Relaxed point defects in HgMgO2 (R-3m)

Each is one defect in a periodic cell, named by the atoms that it adds and removes. Nearby atoms may have rearranged, and its site needn't be the most stable one. Unless it was free, the lattice is the bulk crystal's, which may come from another functional.

One O vacancy (Hg32Mg32O63, charge +2), loosely relaxed in r2SCAN+rVV10:
127
Lattice="-12.7118 0 0 -6.3559 -11.0087 0 -6.3559 -3.6696 12.0157" pbc="T T T"
Hg -19.064 -11.011 0.039
Hg -7.928 -8.257 0.001
Hg -4.78 -8.255 0
Hg -1.592 -2.736 0
Hg -3.165 -0.007 0
O -15.948 -11.016 1.993
O -12.711 -11.005 1.977
O -9.474 -11.02 1.995
O -17.516 -8.29 1.995
O -14.313 -8.259 1.966
O -11.106 -8.26 1.965
O -7.9 -8.293 1.995
O -15.89 -5.497 1.976
O -12.71 -5.483 1.966
O -9.532 -5.497 1.976
O -6.356 -5.499 1.986
O -14.285 -2.692 1.995
O -11.141 -2.689 1.993
O -7.949 -2.744 1.987
O -4.764 -2.744 1.987
Mg -15.891 -9.168 2.986
Mg -12.711 -9.167 2.981
Mg -9.53 -9.17 2.985
Mg -14.299 -6.418 2.983
Mg -11.124 -6.42 2.983
Mg -7.951 -6.391 3.004
Mg -4.763 -6.389 3.005
Mg -12.713 -3.663 2.987
Mg -9.514 -3.683 3.004
Mg -6.357 -3.663 3.013
Mg -3.202 -3.683 3.006
Mg -7.918 -0.921 3.004
Mg -4.794 -0.92 3.004
Mg -6.355 -8.986 3.15
Mg -10.965 -1.002 3.15
Mg -1.749 -1.004 3.151
O -17.545 -10.124 3.946
O -7.878 -10.126 3.947
O -12.714 -1.752 3.946
O -14.322 -10.09 4.003
O -11.105 -10.09 4.003
O -15.906 -7.344 4.002
O -12.714 -7.335 3.998
O -9.522 -7.346 4.003
O -14.3 -4.565 4.003
O -11.131 -4.565 4.003
O -7.95 -4.585 4.031
O -4.768 -4.583 4.029
O -6.358 -1.827 4.03
O -6.357 -7.245 4.067
O -9.458 -1.875 4.066
O -3.257 -1.875 4.067
Hg -19.068 -12.818 5.961
Hg -12.712 -12.846 6.021
Hg -20.638 -10.097 5.962
Hg -17.497 -10.097 5.961
Hg -14.306 -10.09 5.997
Hg -11.119 -10.09 5.997
Hg -15.894 -7.337 5.997
Hg -12.713 -7.334 5.992
Hg -9.53 -7.336 5.997
Hg -14.302 -4.577 5.997
Hg -11.122 -4.577 5.997
Hg -7.937 -4.577 6.022
Hg -4.773 -4.579 6.02
Hg -15.861 -12.856 6.053
Hg -9.564 -12.856 6.054
Hg -6.356 -7.299 6.053
O -19.068 -12.844 7.948
O -20.662 -10.082 7.95
O -17.472 -10.082 7.948
O -22.243 -12.836 8.026
O -15.895 -12.835 8.025
O -12.715 -12.847 8.014
O -14.297 -10.094 7.984
O -11.126 -10.092 7.984
O -19.067 -7.337 8.025
O -15.892 -7.331 7.984
O -12.709 -7.333 7.981
O -9.527 -7.327 7.984
O -17.484 -4.579 8.012
O -14.306 -4.582 7.984
O -11.111 -4.581 7.985
O -7.937 -4.575 8.014
Mg -17.489 -13.757 9.006
Mg -23.812 -13.745 9.016
Mg -14.328 -13.741 9.018
Mg -19.067 -11.005 8.98
Mg -15.895 -10.997 9.005
Mg -12.712 -10.998 9.015
Mg -9.53 -10.997 9.005
Mg -17.473 -8.258 9.003
Mg -7.949 -8.258 9.004
Mg -14.298 -8.25 9
Mg -11.125 -8.249 9.002
Mg -19.066 -5.526 9.017
Mg -15.883 -5.504 9.011
Mg -12.711 -5.502 9.002
Mg -9.54 -5.504 9.017
Mg -14.293 -2.75 9.005
O -20.647 -11.918 10.002
O -17.49 -11.917 10.001
O -14.305 -11.916 10.032
O -11.121 -11.918 10.032
O -19.067 -9.182 10.002
O -15.893 -9.173 10.011
O -12.712 -9.169 10.02
O -9.531 -9.173 10.011
O -17.475 -6.424 10.031
O -14.299 -6.42 10.021
O -11.125 -6.42 10.021
O -7.949 -6.423 10.032
O -15.885 -3.668 10.031
O -12.713 -3.664 10.012
O -9.543 -3.667 10.033
O -6.361 -3.665 10
Hg -20.655 -11.92 11.989
Hg -17.479 -11.922 11.988
Hg -19.068 -9.172 11.989
Hg -15.89 -9.171 11.999
Hg -12.711 -9.165 12.009
Hg -9.533 -9.17 11.998
Hg -17.474 -6.407 12.014
Hg -14.297 -6.42 12.009
Hg -11.126 -6.42 12.009
Hg -15.897 -3.675 12.014
Hg -12.711 -3.665 12

One O vacancy (Hg32Mg32O63), relaxed in r2SCAN+rVV10:
127
Lattice="-12.7118 0 0 -6.3559 -11.0087 0 -6.3559 -3.6696 12.0157" pbc="T T T"
Hg -7.925 -8.27 0.003
Hg -4.786 -8.269 0.007
Hg -11.125 -2.723 0.002
Hg -1.587 -2.723 0.007
Hg -9.556 -0.007 0.002
Hg -3.156 -0.006 0.002
Hg -19.067 -11.003 0.393
O -15.889 -11.02 1.998
O -12.711 -11.003 1.979
O -9.533 -11.021 1.999
O -14.303 -8.255 1.963
O -11.118 -8.255 1.963
O -17.49 -8.245 2.004
O -7.93 -8.249 2
O -15.887 -5.502 1.977
O -12.711 -5.497 1.963
O -9.535 -5.502 1.978
O -6.355 -5.502 1.984
O -14.315 -2.743 2.003
O -11.11 -2.739 1.999
O -7.945 -2.748 1.984
O -4.766 -2.749 1.985
Mg -15.888 -9.171 2.976
Mg -12.711 -9.17 2.987
Mg -9.533 -9.172 2.976
Mg -14.299 -6.419 2.986
Mg -11.124 -6.42 2.987
Mg -7.951 -6.399 3.004
Mg -4.761 -6.398 3.005
Mg -12.712 -3.666 2.976
Mg -9.52 -3.681 3.004
Mg -6.357 -3.667 3.007
Mg -3.194 -3.683 3.005
Mg -7.924 -0.92 3.004
Mg -4.789 -0.92 3.005
Mg -6.355 -9.034 3.059
Mg -11.003 -0.982 3.058
Mg -1.71 -0.984 3.059
O -17.534 -10.121 3.939
O -7.888 -10.123 3.939
O -12.712 -1.764 3.937
O -14.312 -10.087 4.011
O -11.113 -10.086 4.011
O -15.893 -7.347 4.011
O -12.712 -7.337 4
O -9.531 -7.348 4.011
O -14.293 -4.577 4.011
O -11.132 -4.576 4.011
O -7.945 -4.584 4.022
O -4.77 -4.584 4.023
O -6.357 -1.835 4.023
O -6.357 -7.287 4.056
O -9.491 -1.856 4.055
O -3.223 -1.857 4.056
Hg -19.068 -12.82 5.945
Hg -17.497 -10.099 5.945
Hg -7.927 -10.099 5.947
Hg -12.712 -12.836 6.018
Hg -14.305 -10.085 6.001
Hg -11.118 -10.085 6.001
Hg -15.888 -7.342 6
Hg -12.712 -7.337 5.991
Hg -9.535 -7.342 6.001
Hg -6.356 -7.306 6.049
Hg -17.475 -4.586 6.018
Hg -14.295 -4.582 6
Hg -11.128 -4.582 6.001
Hg -7.95 -4.587 6.017
Hg -9.509 -1.847 6.047
Hg -3.205 -1.847 6.048
O -19.067 -12.847 7.94
O -20.663 -10.085 7.941
O -17.471 -10.084 7.939
O -22.265 -12.852 8.028
O -15.87 -12.851 8.027
O -12.711 -12.833 8.005
O -14.298 -10.085 7.988
O -11.123 -10.086 7.988
O -19.067 -7.313 8.029
O -15.886 -7.335 7.988
O -12.71 -7.336 7.98
O -9.535 -7.335 7.988
O -17.471 -4.587 8.005
O -14.298 -4.586 7.988
O -11.124 -4.586 7.988
O -7.952 -4.588 8.004
Mg -19.067 -11.005 8.974
Mg -15.883 -11.007 9.005
Mg -12.711 -11.008 9.015
Mg -9.54 -11.008 9.007
Mg -14.3 -8.253 9.005
Mg -11.123 -8.253 9.004
Mg -17.477 -8.247 9.005
Mg -7.946 -8.247 9.006
Mg -15.89 -5.5 9.014
Mg -12.711 -5.502 9.005
Mg -9.533 -5.501 9.015
Mg -14.305 -2.754 9.005
Mg -11.119 -2.754 9.005
Mg -6.357 -5.44 9.089
Mg -7.893 -2.781 9.088
Mg -4.82 -2.78 9.09
O -20.646 -11.917 9.995
O -17.491 -11.917 9.995
O -14.307 -11.907 10.032
O -11.119 -11.907 10.036
O -19.068 -9.184 9.995
O -15.897 -9.176 10.009
O -12.712 -9.165 10.018
O -9.528 -9.176 10.008
O -17.466 -6.431 10.032
O -14.295 -6.423 10.018
O -11.13 -6.423 10.018
O -7.959 -6.431 10.036
O -15.873 -3.672 10.031
O -12.713 -3.66 10.01
O -9.553 -3.672 10.031
O -6.357 -3.667 10.123
Hg -19.068 -14.672 12.003
Hg -20.657 -11.924 11.986
Hg -17.48 -11.923 11.986
Hg -19.068 -9.171 11.987
Hg -15.893 -9.173 12.001
Hg -12.712 -9.171 12.009
Hg -9.531 -9.173 12
Hg -14.3 -6.419 12.009
Hg -11.124 -6.419 12.009

One O vacancy (Hg32Mg32O63, charge +1, atomic moments summing to 0.7 μB), relaxed in r2SCAN+rVV10:
127
Lattice="-12.7118 0 0 -6.3559 -11.0087 0 -6.3559 -3.6696 12.0157" pbc="T T T"
Hg -7.929 -8.26 0.002
Hg -4.783 -8.26 0.004
Hg -11.119 -2.732 0.002
Hg -1.594 -2.733 0.003
Hg -9.547 -0.009 0.001
Hg -3.166 -0.009 0.002
Hg -19.068 -11.007 0.176
O -15.921 -11.024 1.995
O -12.711 -11.004 1.974
O -9.502 -11.024 1.996
O -17.509 -8.271 1.998
O -14.308 -8.258 1.961
O -11.113 -8.258 1.96
O -7.913 -8.273 1.996
O -15.887 -5.503 1.973
O -12.711 -5.492 1.961
O -9.535 -5.502 1.974
O -6.355 -5.505 1.979
O -14.302 -2.715 1.997
O -11.123 -2.712 1.996
O -7.948 -2.747 1.978
O -4.763 -2.747 1.979
Mg -15.889 -9.171 2.977
Mg -12.711 -9.169 2.985
Mg -9.533 -9.172 2.977
Mg -14.298 -6.42 2.985
Mg -11.124 -6.42 2.986
Mg -7.952 -6.392 3.001
Mg -4.759 -6.392 3.001
Mg -12.712 -3.667 2.977
Mg -9.515 -3.687 3.001
Mg -6.356 -3.667 3.002
Mg -3.198 -3.688 3.002
Mg -7.918 -0.921 3.001
Mg -4.795 -0.922 3.002
Mg -6.356 -8.997 3.114
Mg -10.971 -1.002 3.115
Mg -1.742 -1.003 3.115
O -17.543 -10.126 3.935
O -7.88 -10.128 3.935
O -12.713 -1.757 3.935
O -14.318 -10.092 4.003
O -11.107 -10.092 4.003
O -15.901 -7.349 4.003
O -12.712 -7.337 3.996
O -9.524 -7.35 4.004
O -14.296 -4.57 4.003
O -11.129 -4.57 4.004
O -7.943 -4.583 4.025
O -4.771 -4.583 4.026
O -6.357 -1.836 4.025
O -6.356 -7.26 4.057
O -9.467 -1.871 4.056
O -3.247 -1.872 4.057
Hg -19.068 -12.818 5.947
Hg -20.636 -10.1 5.948
Hg -17.499 -10.1 5.947
Hg -12.712 -12.843 6.017
Hg -14.306 -10.088 5.994
Hg -11.117 -10.088 5.994
Hg -15.891 -7.341 5.994
Hg -12.712 -7.337 5.987
Hg -9.532 -7.342 5.994
Hg -6.356 -7.304 6.046
Hg -14.297 -4.58 5.993
Hg -11.126 -4.58 5.994
Hg -7.943 -4.583 6.017
Hg -4.769 -4.583 6.018
Hg -9.506 -1.848 6.046
Hg -3.207 -1.849 6.046
O -19.067 -12.846 7.939
O -20.661 -10.085 7.94
O -17.472 -10.085 7.939
O -22.246 -12.841 8.024
O -15.888 -12.84 8.024
O -12.711 -12.85 8.011
O -14.298 -10.093 7.982
O -11.123 -10.093 7.982
O -19.067 -7.335 8.024
O -15.892 -7.332 7.982
O -12.711 -7.336 7.976
O -9.529 -7.332 7.982
O -17.486 -4.579 8.011
O -14.304 -4.583 7.982
O -11.117 -4.583 7.982
O -7.937 -4.579 8.011
Mg -23.828 -13.754 9.033
Mg -14.308 -13.754 9.032
Mg -19.067 -11.006 8.975
Mg -15.888 -11 9.002
Mg -12.711 -11.003 9.01
Mg -9.534 -11 9.003
Mg -17.473 -8.256 9.002
Mg -14.299 -8.252 8.996
Mg -11.124 -8.252 8.996
Mg -7.95 -8.256 9.003
Mg -19.068 -5.509 9.032
Mg -15.887 -5.503 9.009
Mg -12.712 -5.504 8.996
Mg -9.536 -5.503 9.01
Mg -14.296 -2.753 9.002
Mg -11.128 -2.753 9.002
O -20.647 -11.918 9.995
O -17.488 -11.918 9.995
O -14.304 -11.915 10.032
O -11.12 -11.916 10.033
O -19.068 -9.182 9.995
O -15.894 -9.173 10.005
O -12.712 -9.168 10.013
O -9.531 -9.174 10.005
O -17.473 -6.425 10.031
O -14.298 -6.421 10.013
O -11.127 -6.421 10.013
O -7.952 -6.425 10.033
O -15.882 -3.669 10.031
O -12.712 -3.663 10.005
O -9.543 -3.669 10.031
O -6.357 -3.666 10.045
Hg -20.656 -11.924 11.985
Hg -17.479 -11.924 11.985
Hg -19.067 -9.172 11.986
Hg -15.89 -9.172 11.997
Hg -12.712 -9.168 12.003
Hg -9.533 -9.172 11.997
Hg -14.298 -6.42 12.003
Hg -11.126 -6.421 12.004
Hg -12.712 -3.667 11.997
